Relaxed structures: Fd-3m MgAl2O4(110) on Pm-3m RbGeI3(110)

1 cell of MgAl2O4(110) on 1 of RbGeI3(110), with [1-10] along [001]; the film is strained by +2.2% and +2.2% in the plane and −1.1% along its normal. The learned potential PET-MAD placed the film on the substrate, for up to three pairs of terminations. DFT then relaxed up to 6 Å on each side of the interface, with the rest of the substrate held and the rest of the film rigid, and the same atoms of each slab alone.

The interface (28 Al, 6 Ge, 18 I, 14 Mg, 56 O and 6 Rb atoms), relaxed in r2SCAN+rVV10:
128
Lattice="5.8259 0 0 0 8.2391 0 0 0 60.48" pbc="T T F"
I 2.936 2.89 7.449
I 5.797 0.082 8.901
Ge 2.961 0.575 8.861
Rb 0.007 4.063 9.534
I 2.908 5.958 11.01
I 2.92 1.713 11.39
Rb 0 0 13.237
I 0 4.12 13.237
Ge 2.913 4.12 13.237
I 2.913 2.06 15.297
I 2.913 6.179 15.297
I 0 0 17.357
Ge 2.913 0 17.357
Rb 0 4.12 17.357
I 2.913 2.06 19.416
I 2.913 6.179 19.416
Rb 0 0 21.476
I 0 4.12 21.476
Ge 2.913 4.12 21.476
I 2.913 2.06 23.536
I 2.913 6.179 23.536
I 0 0 25.596
Ge 2.913 0 25.596
Rb 0 4.12 25.596
I 2.96 6.008 27.612
I 2.802 1.994 27.888
Rb 5.591 0.036 29.033
Ge 3.332 4.858 31.044
I 2.292 7.256 31.394
I 0.947 3.152 31.64
O 3.789 4.638 32.901
O 3.897 1.173 33.419
Al 3.879 2.96 33.445
Mg 3.868 6.165 34.371
Mg 0.975 3.97 34.523
Al 5.196 0.881 34.737
O 2.566 2.879 34.687
O 5.185 2.919 34.684
O 5.401 7.347 34.655
O 2.388 7.364 34.74
Al 2.566 0.894 34.752
O 0.956 0.961 35.678
Al 0.961 7.106 35.844
O 3.89 1.16 36.011
Al 3.877 3.095 36.084
O 3.87 5 36.085
O 0.961 5.203 36.052
Mg 0.954 2.049 37.365
O 2.562 3.2 37.416
O 5.179 3.205 37.421
Al 2.41 5.141 37.378
Al 5.328 5.139 37.376
O 2.226 7.035 37.405
O 5.508 7.037 37.381
Mg 3.865 8.088 37.442
O 3.865 4.996 38.652
O 0.953 5.239 38.65
Al 3.865 3.058 38.794
Al 0.952 7.178 38.794
O 0.952 0.877 38.936
O 3.866 1.12 38.937
Al 2.409 0.999 40.204
Al 5.322 0.998 40.204
O 2.566 2.929 40.205
O 5.163 2.928 40.204
Mg 0.951 4.061 40.203
Mg 3.866 6.175 40.204
O 2.251 7.309 40.204
O 5.481 7.306 40.203
O 0.952 0.877 41.472
O 3.866 1.12 41.47
Al 3.865 3.058 41.614
Al 0.952 7.178 41.614
O 3.865 4.997 41.755
O 0.954 5.24 41.757
Mg 0.953 2.056 43.024
O 2.567 3.186 43.022
O 5.164 3.189 43.023
Al 2.409 5.117 43.024
Al 5.322 5.119 43.023
O 2.25 7.047 43.023
O 5.479 7.049 43.024
Mg 3.864 8.181 43.023
O 3.865 4.996 44.292
O 0.953 5.239 44.29
Al 3.865 3.058 44.433
Al 0.952 7.178 44.433
O 0.952 0.877 44.575
O 3.866 1.12 44.577
Al 2.409 0.999 45.843
Al 5.322 0.998 45.843
O 2.566 2.929 45.844
O 5.163 2.928 45.843
Mg 0.951 4.061 45.843
Mg 3.866 6.175 45.843
O 2.251 7.309 45.843
O 5.481 7.306 45.842
O 0.952 0.877 47.111
O 3.866 1.12 47.109
Al 3.865 3.058 47.253
Al 0.952 7.178 47.253
O 3.865 4.997 47.395
O 0.954 5.24 47.396
O 2.551 3.198 48.632
O 5.179 3.196 48.631
Mg 3.865 8.094 48.609
Mg 0.954 2.031 48.68
Al 2.411 5.151 48.664
Al 5.32 5.151 48.664
O 2.229 7.042 48.653
O 5.5 7.042 48.651
O 3.863 1.166 50.045
Al 3.864 3.087 49.951
O 3.866 4.98 49.953
O 0.952 5.234 49.965
Al 0.954 7.129 50.218
O 0.955 0.919 50.353
Al 2.555 0.886 51.315
Al 5.178 0.887 51.309
O 5.232 2.842 51.385
O 2.5 2.851 51.397
Mg 0.947 3.993 51.405
O 2.362 7.353 51.394
O 5.37 7.355 51.389
Mg 3.87 6.116 51.73
Al 3.872 3.026 52.583
O 3.867 1.204 52.653
O 3.893 4.649 53.04

The strained slab of Fd-3m MgAl2O4(110) alone (28 Al, 14 Mg and 56 O atoms), relaxed in r2SCAN+rVV10:
98
Lattice="5.8259 0 0 0 8.2391 0 0 0 33.6" pbc="T T F"
O 4.717 4.584 6.878
O 3.933 1.214 7.071
Al 4.036 3.025 7.197
Mg 3.996 6.09 8.041
Mg 0.733 4.117 8.121
O 2.521 3.015 8.179
Al 2.587 0.845 8.346
O 2.416 7.298 8.275
O 5.426 7.359 8.348
Al 5.209 0.868 8.468
O 5.26 2.735 8.509
O 1.032 0.89 9.352
Al 1.011 7.105 9.496
O 3.81 1.138 9.669
O 0.945 5.211 9.729
Al 3.854 3.075 9.778
O 3.877 4.973 9.774
Mg 0.944 2.035 11.012
Al 2.398 5.128 11.042
O 2.225 7.023 11.047
O 2.54 3.192 11.073
O 5.159 3.184 11.117
Al 5.319 5.141 11.057
O 5.498 7.04 11.065
Mg 3.854 8.083 11.125
O 3.854 4.992 12.324
O 0.942 5.236 12.322
Al 3.853 3.054 12.465
Al 0.941 7.174 12.465
O 0.941 0.874 12.607
O 3.855 1.116 12.609
Al 2.397 0.995 13.875
Al 5.311 0.994 13.875
O 2.554 2.925 13.876
O 5.152 2.924 13.875
Mg 0.939 4.058 13.875
Mg 3.855 6.171 13.875
O 2.24 7.305 13.875
O 5.469 7.302 13.874
O 0.941 0.873 15.143
O 3.855 1.116 15.141
Al 3.854 3.054 15.285
Al 0.94 7.174 15.285
O 3.854 4.993 15.427
O 0.942 5.236 15.428
Mg 0.942 2.052 16.695
O 2.556 3.182 16.694
O 5.153 3.185 16.695
Al 2.398 5.113 16.695
Al 5.31 5.115 16.695
O 2.239 7.043 16.695
O 5.467 7.045 16.696
Mg 3.852 8.177 16.694
O 3.854 4.992 17.963
O 0.942 5.236 17.961
Al 3.853 3.054 18.105
Al 0.941 7.174 18.105
O 0.941 0.874 18.246
O 3.855 1.116 18.248
Al 2.397 0.995 19.514
Al 5.311 0.994 19.515
O 2.554 2.925 19.515
O 5.152 2.924 19.514
Mg 0.939 4.058 19.514
Mg 3.855 6.171 19.515
O 2.24 7.305 19.514
O 5.469 7.302 19.513
O 0.941 0.873 20.783
O 3.855 1.116 20.781
Al 3.854 3.054 20.924
Al 0.94 7.174 20.924
O 3.854 4.993 21.066
O 0.942 5.236 21.068
O 2.54 3.194 22.303
O 5.168 3.192 22.302
Al 2.4 5.147 22.335
Al 5.309 5.147 22.335
O 2.218 7.038 22.324
O 5.489 7.038 22.322
Mg 3.853 8.09 22.28
Mg 0.942 2.027 22.351
Al 3.853 3.084 23.622
O 3.854 4.976 23.624
O 0.941 5.23 23.636
O 3.852 1.162 23.716
Al 0.942 7.125 23.89
O 0.944 0.915 24.024
Al 2.543 0.882 24.986
Al 5.167 0.883 24.98
O 2.488 2.847 25.068
O 5.221 2.839 25.057
Mg 0.935 3.989 25.076
O 2.35 7.349 25.065
O 5.358 7.351 25.06
Mg 3.858 6.112 25.402
O 3.856 1.2 26.325
Al 3.86 3.022 26.254
O 3.881 4.645 26.711
